Relaxed structures from a DFT study of the Si vacancy at the 30° Shockley partial in Si (Fd-3m)

They can include metastable forms and reference structures, such as a clean host or a free molecule. Learned potentials proposed many of the starting structures, and made any amorphous part.

The defect in the dipole's cell (Si575, charge -1, net moment 1 μB), relaxed in r2SCAN:
575
Lattice="20.5541 -18.8822 0.9265 19.5229 18.8822 -0.7957 0 0 15.3992" pbc="T T T"
Si 11.99 9.035 -0.331
Si 27.571 9.822 -0.254
Si 16.5 5.892 -0.157
Si 25.392 6.666 -0.163
Si 25.366 9.016 -0.179
Si 14.227 9.825 -0.215
Si 14.244 12.197 -0.204
Si 16.553 3.535 -0.088
Si 23.242 3.526 -0.062
Si 23.181 5.879 -0.12
Si 18.727 6.669 -0.126
Si 18.705 9.026 -0.146
Si 20.929 9.807 -0.137
Si 20.934 12.165 -0.113
Si 23.155 12.949 -0.134
Si 16.489 12.965 -0.131
Si 16.535 15.326 -0.068
Si 23.186 15.306 -0.071
Si 21.031 2.739 -0.043
Si 18.78 16.106 -0.032
Si 12.379 -0.41 0.141
Si 18.929 -0.397 0.082
Si 14.553 0.39 0.067
Si 21.138 0.385 0.066
Si 12.423 -2.778 0.267
Si 25.786 -2.747 0.251
Si 10.289 -6.034 0.44
Si 10.283 -3.725 0.437
Si 30.414 -3.402 0.387
Si 30.334 -5.801 0.472
Si 8.049 -6.728 0.559
Si 32.65 -2.447 0.614
Si 5.871 -2.772 0.67
Si 5.939 -0.391 0.846
Si 3.77 0.408 0.937
Si 39.484 -0.408 1.073
Si 37.272 0.387 1.097
Si 4.053 2.763 1.16
Si 6.324 3.531 1.24
Si 6.373 5.896 1.314
Si 33.14 3.62 1.442
Si 33.142 5.953 1.489
Si 8.624 6.654 1.51
Si 28.713 6.709 1.627
Si 28.694 9.049 1.641
Si 10.874 9.861 1.562
Si 9.18 -0.622 1.717
Si 10.948 2.695 1.676
Si 30.97 2.827 1.725
Si 13.135 5.883 1.672
Si 26.518 5.887 1.749
Si 15.352 9.039 1.721
Si 13.173 3.519 1.757
Si 26.574 3.533 1.806
Si 19.847 5.881 1.808
Si 15.365 6.675 1.75
Si 22.065 6.662 1.803
Si 22.039 9.016 1.785
Si 17.586 9.816 1.772
Si 24.256 9.798 1.753
Si 24.253 12.147 1.773
Si 17.597 12.177 1.794
Si 19.828 12.957 1.818
Si 24.516 0.386 1.945
Si 17.686 2.745 1.86
Si 24.372 2.74 1.861
Si 19.905 3.526 1.868
Si 19.871 15.315 1.885
Si 22.1 16.106 1.875
Si 15.604 -0.399 2.04
Si 22.302 -0.401 1.979
Si 29.115 -0.365 1.992
Si 11.243 0.369 2.036
Si 17.811 0.392 2.002
Si 17.937 -16.13 2.097
Si 20.165 -15.326 2.079
Si 20.19 -3.534 2.11
Si 15.73 -2.753 2.127
Si 22.411 -2.753 2.114
Si 20.229 -12.968 2.152
Si 15.825 -12.154 2.206
Si 22.46 -12.18 2.165
Si 15.826 -9.807 2.233
Si 22.488 -9.818 2.194
Si 18.04 -9.024 2.193
Si 24.722 -9.036 2.237
Si 18.021 -6.671 2.179
Si 24.725 -6.671 2.215
Si 13.573 -5.905 2.245
Si 20.239 -5.888 2.167
Si 13.53 -3.552 2.192
Si 26.955 -3.512 2.203
Si 26.961 -5.879 2.286
Si 9.167 -2.882 2.328
Si 29.2 -2.708 2.266
Si 29.202 -9.843 2.39
Si 11.392 -9.067 2.357
Si 11.377 -6.728 2.375
Si 31.445 -6.632 2.432
Si 6.942 -5.956 2.502
Si 6.958 -3.617 2.544
Si 33.667 -5.802 2.597
Si 33.684 -3.397 2.595
Si 31.231 0.626 2.563
Si 7.245 0.367 2.693
Si 35.955 -2.73 2.77
Si 2.689 -0.407 2.853
Si 35.985 -0.356 2.93
Si 0.492 0.398 2.897
Si 33.733 0.503 3.132
Si 7.472 2.708 3.147
Si 34.15 2.817 3.374
Si 32.035 6.715 3.44
Si 9.744 3.436 3.531
Si 9.751 5.829 3.469
Si 11.989 9.043 3.513
Si 29.818 3.707 3.586
Si 29.799 6.018 3.565
Si 11.986 6.658 3.567
Si 27.586 9.809 3.592
Si 14.219 9.852 3.618
Si 14.225 12.237 3.614
Si 14.32 2.737 3.724
Si 27.684 2.76 3.733
Si 16.495 5.887 3.69
Si 23.191 5.879 3.725
Si 18.723 6.667 3.722
Si 25.402 6.669 3.679
Si 18.704 9.025 3.699
Si 25.373 9.02 3.667
Si 20.93 9.808 3.71
Si 20.94 12.167 3.731
Si 16.475 12.983 3.706
Si 23.164 12.951 3.712
Si 27.805 0.393 3.827
Si 21.039 2.74 3.801
Si 16.547 3.528 3.763
Si 23.249 3.524 3.78
Si 16.514 15.348 3.769
Si 23.207 15.309 3.771
Si 18.758 16.118 3.813
Si 18.97 -0.395 3.917
Si 25.604 -0.396 3.896
Si 14.443 0.387 3.947
Si 21.179 0.387 3.897
Si 21.257 -16.119 3.993
Si 23.503 -15.323 4.018
Si 19.065 -2.749 4.024
Si 12.228 -0.427 4.046
Si 16.859 -15.319 4.051
Si 16.905 -12.96 4.116
Si 23.568 -12.964 4.092
Si 19.126 -12.174 4.086
Si 19.144 -9.816 4.115
Si 21.369 -9.032 4.115
Si 21.358 -6.674 4.1
Si 16.907 -5.891 4.105
Si 23.587 -5.894 4.124
Si 16.855 -3.538 4.051
Si 23.55 -3.536 4.057
Si 12.417 -2.774 4.123
Si 25.778 -2.746 4.09
Si 25.812 -12.187 4.156
Si 25.844 -9.819 4.176
Si 14.716 -9.028 4.169
Si 14.696 -6.679 4.158
Si 28.099 -6.655 4.242
Si 12.511 -9.835 4.254
Si 28.084 -9.036 4.289
Si 10.246 -5.915 4.296
Si 30.337 -5.831 4.336
Si 10.226 -3.553 4.3
Si 30.359 -3.442 4.274
Si 8.047 -6.726 4.409
Si 5.912 -2.793 4.51
Si 32.631 -2.69 4.609
Si 6.117 -0.43 4.63
Si 3.905 0.391 4.734
Si 39.383 -0.391 4.902
Si 37.149 0.408 4.929
Si 30.908 0.66 4.961
Si 4.072 2.754 4.996
Si 6.337 3.519 5.072
Si 32.952 -0.379 5.152
Si 6.38 5.888 5.154
Si 33.119 3.659 5.32
Si 33.133 5.984 5.364
Si 8.627 6.647 5.356
Si 10.874 9.846 5.416
Si 10.921 2.682 5.54
Si 30.92 2.926 5.473
Si 13.126 5.873 5.522
Si 28.704 6.723 5.525
Si 28.69 9.059 5.515
Si 13.159 3.504 5.61
Si 26.509 5.895 5.604
Si 15.358 6.674 5.592
Si 22.068 6.661 5.646
Si 15.347 9.042 5.554
Si 22.04 9.015 5.63
Si 17.584 9.816 5.613
Si 24.256 9.795 5.601
Si 24.249 12.145 5.625
Si 17.596 12.179 5.627
Si 17.691 2.745 5.704
Si 24.361 2.742 5.716
Si 19.909 3.526 5.713
Si 26.558 3.54 5.652
Si 19.85 5.88 5.652
Si 19.83 12.958 5.657
Si 19.877 15.318 5.718
Si 22.107 16.109 5.71
Si 15.638 -0.399 5.845
Si 22.282 -0.4 5.847
Si 28.952 -0.356 5.768
Si 17.837 0.393 5.822
Si 24.489 0.388 5.82
Si 20.158 -15.327 5.932
Si 17.922 -16.121 5.958
Si 20.223 -12.967 6.003
Si 22.455 -12.178 6.017
Si 22.484 -9.817 6.044
Si 18.041 -9.021 6.046
Si 18.02 -6.668 6.033
Si 20.238 -5.888 6.019
Si 13.537 -3.555 6.041
Si 20.188 -3.533 5.961
Si 15.735 -2.753 5.968
Si 22.408 -2.753 5.963
Si 11.09 0.349 5.986
Si 15.826 -12.146 6.062
Si 15.826 -9.8 6.087
Si 24.718 -9.036 6.089
Si 24.718 -6.672 6.066
Si 13.578 -5.907 6.088
Si 26.952 -5.881 6.138
Si 26.927 -3.513 6.058
Si 29.161 -2.693 6.129
Si 29.201 -9.851 6.241
Si 11.391 -9.067 6.185
Si 11.38 -6.73 6.178
Si 31.446 -6.653 6.3
Si 9.143 -2.875 6.306
Si 6.937 -5.96 6.356
Si 6.941 -3.622 6.421
Si 33.689 -5.883 6.488
Si 33.723 -3.512 6.553
Si 2.729 -0.401 6.63
Si 7.084 0.393 6.642
Si 35.986 -2.757 6.652
Si 0.52 0.399 6.681
Si 36.152 -0.395 6.92
Si 9.137 -0.62 6.957
Si 7.441 2.723 7.016
Si 33.964 0.425 7.115
Si 34.155 2.789 7.208
Si 9.743 5.83 7.323
Si 32.025 6.736 7.31
Si 9.728 3.441 7.387
Si 29.822 5.938 7.428
Si 11.982 6.649 7.419
Si 11.991 9.029 7.366
Si 27.57 9.824 7.446
Si 29.837 3.588 7.453
Si 16.5 5.892 7.533
Si 25.39 6.668 7.533
Si 18.705 9.026 7.543
Si 25.365 9.018 7.519
Si 14.231 9.812 7.475
Si 14.256 12.179 7.485
Si 14.334 2.737 7.569
Si 27.659 2.772 7.587
Si 16.555 3.535 7.607
Si 23.238 3.527 7.633
Si 23.18 5.88 7.577
Si 18.728 6.668 7.568
Si 20.93 9.807 7.557
Si 20.934 12.165 7.577
Si 23.155 12.949 7.56
Si 16.498 12.953 7.562
Si 16.554 15.312 7.63
Si 23.186 15.307 7.62
Si 27.827 0.423 7.687
Si 21.029 2.74 7.653
Si 18.796 16.105 7.666
Si 21.269 -16.12 7.834
Si 12.38 -0.41 7.841
Si 18.932 -0.395 7.777
Si 25.628 -0.396 7.752
Si 14.555 0.39 7.767
Si 21.142 0.386 7.755
Si 16.854 -15.314 7.913
Si 23.513 -15.329 7.855
Si 23.572 -12.968 7.935
Si 19.128 -12.174 7.94
Si 16.848 -3.534 7.903
Si 23.539 -3.536 7.909
Si 19.058 -2.749 7.875
Si 25.764 -2.748 7.947
Si 16.905 -12.957 7.974
Si 25.816 -12.196 7.999
Si 19.145 -9.817 7.966
Si 25.842 -9.827 8.024
Si 14.71 -9.028 8.024
Si 21.369 -9.033 7.967
Si 14.686 -6.679 8.013
Si 21.357 -6.675 7.95
Si 16.898 -5.888 7.958
Si 23.584 -5.894 7.975
Si 12.424 -2.778 7.966
Si 12.493 -9.805 8.116
Si 28.081 -9.043 8.139
Si 28.089 -6.662 8.093
Si 10.29 -6.036 8.143
Si 10.284 -3.727 8.139
Si 30.33 -3.445 8.133
Si 30.324 -5.837 8.189
Si 8.048 -6.726 8.259
Si 5.871 -2.774 8.364
Si 32.601 -2.714 8.494
Si 5.931 -0.392 8.531
Si 3.76 0.408 8.618
Si 39.547 -0.41 8.756
Si 37.364 0.397 8.8
Si 4.05 2.76 8.857
Si 6.321 3.526 8.937
Si 32.824 -0.385 9.019
Si 6.37 5.891 9.013
Si 33.119 3.606 9.179
Si 33.133 5.945 9.207
Si 8.621 6.645 9.21
Si 28.698 6.732 9.347
Si 10.874 9.837 9.264
Si 9.174 -0.622 9.414
Si 10.947 2.694 9.375
Si 30.91 2.876 9.396
Si 13.136 5.878 9.37
Si 15.369 6.665 9.445
Si 15.358 9.025 9.414
Si 28.687 9.066 9.353
Si 13.174 3.515 9.456
Si 26.55 3.547 9.514
Si 19.847 5.882 9.506
Si 26.506 5.9 9.455
Si 22.066 6.662 9.502
Si 22.038 9.016 9.483
Si 17.591 9.804 9.467
Si 24.255 9.798 9.453
Si 24.25 12.148 9.471
Si 17.608 12.162 9.488
Si 19.837 12.95 9.515
Si 17.687 2.747 9.559
Si 24.354 2.745 9.565
Si 19.907 3.526 9.568
Si 19.887 15.308 9.582
Si 22.111 16.105 9.572
Si 15.609 -0.397 9.74
Si 22.277 -0.401 9.685
Si 28.838 -0.379 9.673
Si 11.239 0.367 9.735
Si 17.819 0.394 9.702
Si 24.478 0.39 9.658
Si 17.958 -16.118 9.803
Si 20.181 -15.322 9.78
Si 20.184 -3.535 9.811
Si 15.732 -2.752 9.828
Si 22.401 -2.754 9.815
Si 20.234 -12.965 9.853
Si 15.821 -12.159 9.918
Si 22.464 -12.181 9.865
Si 15.822 -9.81 9.938
Si 22.485 -9.821 9.894
Si 18.038 -9.027 9.895
Si 24.717 -9.042 9.938
Si 18.018 -6.673 9.88
Si 24.71 -6.68 9.916
Si 13.573 -5.904 9.948
Si 20.235 -5.89 9.868
Si 13.531 -3.55 9.894
Si 26.906 -3.529 9.911
Si 26.941 -5.893 9.991
Si 9.165 -2.881 10.027
Si 29.129 -2.711 9.993
Si 30.9 0.61 9.989
Si 29.198 -9.855 10.092
Si 11.39 -9.064 10.073
Si 11.377 -6.725 10.083
Si 31.45 -6.663 10.145
Si 6.94 -5.957 10.203
Si 6.955 -3.617 10.243
Si 33.701 -5.912 10.329
Si 33.745 -3.549 10.391
Si 7.234 0.365 10.388
Si 36.013 -2.782 10.489
Si 2.713 -0.408 10.548
Si 0.526 0.395 10.6
Si 36.29 -0.428 10.712
Si 7.467 2.704 10.846
Si 34.126 0.357 10.864
Si 34.196 2.739 11.049
Si 9.741 3.431 11.23
Si 9.748 5.822 11.17
Si 32.039 6.693 11.163
Si 11.991 9.026 11.218
Si 29.803 3.707 11.291
Si 29.794 6.016 11.273
Si 11.985 6.646 11.268
Si 14.233 9.805 11.325
Si 27.582 9.812 11.304
Si 14.257 12.168 11.338
Si 14.32 2.737 11.424
Si 27.662 2.765 11.435
Si 16.495 5.887 11.392
Si 23.187 5.881 11.43
Si 18.724 6.666 11.423
Si 25.398 6.672 11.389
Si 18.705 9.024 11.401
Si 25.369 9.023 11.372
Si 20.931 9.806 11.411
Si 20.941 12.164 11.434
Si 16.498 12.942 11.412
Si 23.164 12.95 11.413
Si 21.037 2.741 11.507
Si 16.548 3.528 11.464
Si 23.246 3.526 11.491
Si 16.556 15.298 11.482
Si 23.208 15.309 11.474
Si 18.789 16.101 11.518
Si 18.971 -0.394 11.626
Si 25.54 -0.4 11.625
Si 14.444 0.387 11.646
Si 21.18 0.388 11.614
Si 27.712 0.4 11.57
Si 21.264 -16.12 11.698
Si 23.506 -15.325 11.719
Si 19.064 -2.749 11.727
Si 12.227 -0.426 11.745
Si 16.876 -15.328 11.759
Si 16.913 -12.97 11.822
Si 23.569 -12.966 11.793
Si 19.131 -12.178 11.789
Si 19.143 -9.82 11.816
Si 21.367 -9.036 11.817
Si 21.352 -6.679 11.801
Si 16.906 -5.893 11.807
Si 23.578 -5.9 11.827
Si 16.855 -3.539 11.753
Si 23.531 -3.543 11.762
Si 12.416 -2.772 11.823
Si 25.751 -2.75 11.802
Si 25.812 -12.191 11.856
Si 25.841 -9.823 11.877
Si 14.714 -9.033 11.874
Si 14.695 -6.682 11.861
Si 28.093 -6.665 11.94
Si 12.514 -9.851 11.965
Si 28.081 -9.044 11.99
Si 10.243 -5.91 11.999
Si 30.33 -5.847 12.032
Si 10.223 -3.549 12
Si 30.347 -3.461 11.969
Si 8.044 -6.723 12.115
Si 5.912 -2.792 12.212
Si 32.633 -2.753 12.307
Si 6.116 -0.429 12.336
Si 3.905 0.389 12.445
Si 30.972 0.583 12.441
Si 39.486 -0.413 12.638
Si 37.294 0.379 12.696
Si 4.072 2.753 12.7
Si 33.019 -0.446 12.772
Si 6.337 3.518 12.773
Si 6.38 5.886 12.855
Si 33.158 3.538 13.033
Si 30.945 2.834 13.113
Si 33.15 5.895 13.063
Si 8.626 6.644 13.056
Si 10.873 9.841 13.114
Si 10.92 2.681 13.241
Si 13.126 5.871 13.226
Si 28.711 6.706 13.24
Si 28.693 9.047 13.222
Si 13.158 3.502 13.311
Si 26.512 5.89 13.312
Si 15.36 6.666 13.301
Si 15.351 9.031 13.272
Si 22.037 9.016 13.334
Si 17.587 9.808 13.323
Si 24.253 9.797 13.305
Si 24.247 12.146 13.329
Si 17.603 12.168 13.345
Si 29.015 -0.364 13.409
Si 17.69 2.747 13.408
Si 24.366 2.74 13.425
Si 19.907 3.527 13.418
Si 26.566 3.536 13.368
Si 19.848 5.882 13.356
Si 22.066 6.663 13.351
Si 19.835 12.952 13.366
Si 19.884 15.31 13.431
Si 22.112 16.107 13.418
Si 15.636 -0.399 13.546
Si 17.834 0.394 13.526
Si 20.163 -15.327 13.639
Si 22.287 -0.4 13.571
Si 24.497 0.387 13.566
Si 17.937 -16.136 13.67
Si 20.228 -12.969 13.707
Si 22.457 -12.178 13.719
Si 22.485 -9.818 13.745
Si 18.037 -9.031 13.747
Si 18.017 -6.676 13.735
Si 20.235 -5.892 13.721
Si 13.535 -3.554 13.741
Si 20.186 -3.535 13.665
Si 15.734 -2.753 13.669
Si 22.405 -2.755 13.672
Si 11.088 0.35 13.687
Si 15.822 -12.171 13.764
Si 15.822 -9.818 13.788
Si 24.719 -9.036 13.79
Si 24.719 -6.673 13.765
Si 13.577 -5.907 13.788
Si 26.952 -5.881 13.836
Si 26.929 -3.514 13.752
Si 29.163 -2.699 13.823
Si 29.2 -9.855 13.941
Si 11.39 -9.067 13.884
Si 11.379 -6.73 13.876
Si 31.447 -6.661 13.997
Si 9.141 -2.871 14.007
Si 6.934 -5.957 14.06
Si 6.939 -3.619 14.125
Si 33.696 -5.916 14.174
Si 33.73 -3.563 14.247
Si 35.996 -2.789 14.324
Si 7.083 0.394 14.348
Si 2.747 -0.405 14.358
Si 0.544 0.392 14.426
Si 36.119 -0.424 14.578
Si 9.137 -0.618 14.66
Si 7.442 2.724 14.717
Si 33.863 0.115 14.923
Si 34.128 2.577 14.936
Si 9.743 5.832 15.024
Si 32.037 6.713 14.986
Si 9.728 3.443 15.088
Si 29.894 3.502 15.142
Si 29.851 5.874 15.119
Si 11.982 6.654 15.12
Si 14.332 2.738 15.271
Si 27.696 2.747 15.285
Si 27.977 0.407 15.405
Si 21.272 -16.122 15.542
Si 25.727 -0.394 15.468
Si 16.799 -15.374 15.612
Si 23.514 -15.328 15.56
Si 23.574 -12.967 15.637
Si 19.112 -12.194 15.638
Si 16.847 -3.536 15.603
Si 23.553 -3.532 15.611
Si 19.056 -2.75 15.577
Si 16.89 -13.002 15.671
Si 25.817 -12.194 15.701
Si 19.14 -9.83 15.665
Si 25.847 -9.823 15.724
Si 14.709 -9.034 15.719
Si 21.365 -9.038 15.667
Si 14.685 -6.683 15.71
Si 21.36 -6.677 15.65
Si 16.896 -5.891 15.657
Si 23.589 -5.893 15.676
Si 12.496 -9.822 15.802
Si 28.085 -9.034 15.836
Si 28.105 -6.65 15.786
